Relaxed structures from a DFT study of one Ta atom on free-standing monolayer 1H-TaS2 with one Ta vacancy

They can include metastable forms and reference structures, such as a clean host or a free molecule. Learned potentials proposed many of the starting structures, and made any amorphous part.

A slab (32 S and 16 Ta atoms, net moment 2 μB), relaxed in rev-vdW-DF2:
48
Lattice="13.3021 0 0 -6.6511 11.52 0 0 0 17" pbc="T T F"
S 4.756 10.433 6.34
S 6.634 1.905 6.621
S 10.009 1.952 6.605
S 4.962 4.797 6.619
S 8.335 4.816 6.563
S 3.292 7.612 6.603
S 6.689 7.699 6.612
S 1.586 10.572 6.593
S 1.655 4.704 6.693
S -1.645 4.819 6.664
S -3.306 7.687 6.667
S -0.042 7.653 6.691
S -1.755 10.611 6.693
S -0.04 1.782 6.95
S 3.24 1.87 6.88
S -5.138 10.6 6.944
Ta 8.303 2.935 8.145
Ta 6.687 5.722 8.145
Ta 4.965 8.76 8.078
Ta 3.425 11.444 8.068
Ta -1.636 2.913 8.208
Ta 5.074 2.932 8.218
Ta 0.041 5.707 8.25
Ta 3.289 5.741 8.192
Ta 9.936 5.733 8.196
Ta -4.944 8.659 8.208
Ta -1.692 8.709 8.247
Ta 1.683 8.665 8.16
Ta -0.029 11.491 8.189
Ta 1.605 2.888 8.396
Ta -3.359 11.459 8.397
S 6.732 1.92 9.745
S 9.972 1.879 9.669
S 5.025 4.872 9.749
S 0.019 7.689 9.737
S 3.369 7.704 9.686
S 6.612 7.702 9.668
S 1.708 10.594 9.69
S 4.992 10.565 9.657
S 8.305 4.798 9.76
S -1.688 4.853 9.789
S -3.293 7.631 9.784
S 1.703 4.874 9.869
S -1.581 10.564 9.865
S 3.559 2.052 9.988
S -0.156 2.176 10.152
S -4.845 10.301 10.161
Ta 1.67 0.97 10.66

A slab (32 S and 16 Ta atoms, net moment 2 μB), relaxed in rev-vdW-DF2:
48
Lattice="13.3021 0 0 -6.6511 11.52 0 0 0 17" pbc="T T F"
S -0.005 1.923 6.937
S 3.324 1.921 6.934
S 6.648 1.921 6.935
S 9.973 1.922 6.937
S -1.667 4.804 6.93
S 1.658 4.804 6.938
S 4.987 4.802 6.931
S 8.312 4.802 6.934
S -3.329 7.681 6.931
S -0.005 7.682 6.934
S 3.322 7.68 6.938
S 6.651 7.681 6.934
S -4.99 10.56 6.931
S -1.666 10.561 6.935
S 1.659 10.562 6.933
S 4.986 10.563 6.94
Ta 0.011 0.001 8.5
Ta 3.322 0 8.499
Ta 6.648 0 8.5
Ta 9.97 0.001 8.5
Ta -1.663 2.889 8.5
Ta 1.667 2.879 8.5
Ta 4.988 2.884 8.5
Ta 8.31 2.882 8.501
Ta -3.325 5.761 8.499
Ta -0.007 5.759 8.5
Ta 3.332 5.753 8.502
Ta 6.649 5.757 8.499
Ta -4.984 8.642 8.499
Ta -1.668 8.638 8.5
Ta 1.659 8.64 8.498
Ta 4.994 8.634 8.5
S -0.006 1.922 10.063
S 3.324 1.921 10.065
S 6.648 1.92 10.066
S 9.975 1.923 10.063
S -1.668 4.804 10.069
S 1.657 4.803 10.063
S 4.988 4.801 10.07
S 8.312 4.803 10.065
S -3.33 7.68 10.068
S -0.004 7.682 10.065
S 3.321 7.682 10.062
S 6.652 7.681 10.064
S -4.99 10.56 10.068
S -1.667 10.561 10.065
S 1.659 10.56 10.065
S 4.986 10.562 10.06

A slab (32 S and 15 Ta atoms, net moment 1.2 μB), relaxed in rev-vdW-DF2:
47
Lattice="13.3021 0 0 -6.6511 11.52 0 0 0 17" pbc="T T F"
S -4.911 10.549 6.849
S 6.639 1.948 6.938
S -0.003 2.052 6.857
S -1.69 4.845 6.943
S 1.683 4.841 6.933
S 4.981 4.837 6.924
S 8.312 4.847 6.937
S -3.336 7.702 6.937
S 3.329 7.692 6.933
S 4.902 10.547 6.856
S -1.659 10.609 6.937
S 1.64 10.611 6.943
S 3.292 1.937 6.971
S 9.986 1.948 6.984
S -0.001 7.714 6.995
S 6.648 7.751 6.97
Ta 6.64 0.024 8.501
Ta -1.537 2.885 8.501
Ta 1.56 2.899 8.501
Ta 4.974 2.934 8.501
Ta 8.284 2.932 8.502
Ta 0.008 5.715 8.5
Ta -3.323 5.807 8.501
Ta 3.326 5.792 8.501
Ta 6.626 5.795 8.501
Ta -1.723 8.709 8.5
Ta 1.734 8.706 8.5
Ta -4.956 8.794 8.5
Ta 4.95 8.77 8.5
Ta -3.413 11.465 8.5
Ta 3.414 11.459 8.502
S 3.291 1.936 10.03
S 9.986 1.948 10.019
S -0.001 7.714 10.005
S 6.649 7.752 10.03
S 6.638 1.948 10.065
S -0.003 2.05 10.145
S -1.689 4.845 10.058
S 1.682 4.841 10.068
S 4.981 4.838 10.078
S 8.312 4.848 10.065
S -3.337 7.704 10.063
S 3.329 7.693 10.067
S 4.903 10.548 10.145
S -1.66 10.608 10.064
S 1.64 10.61 10.058
S -4.912 10.549 10.151
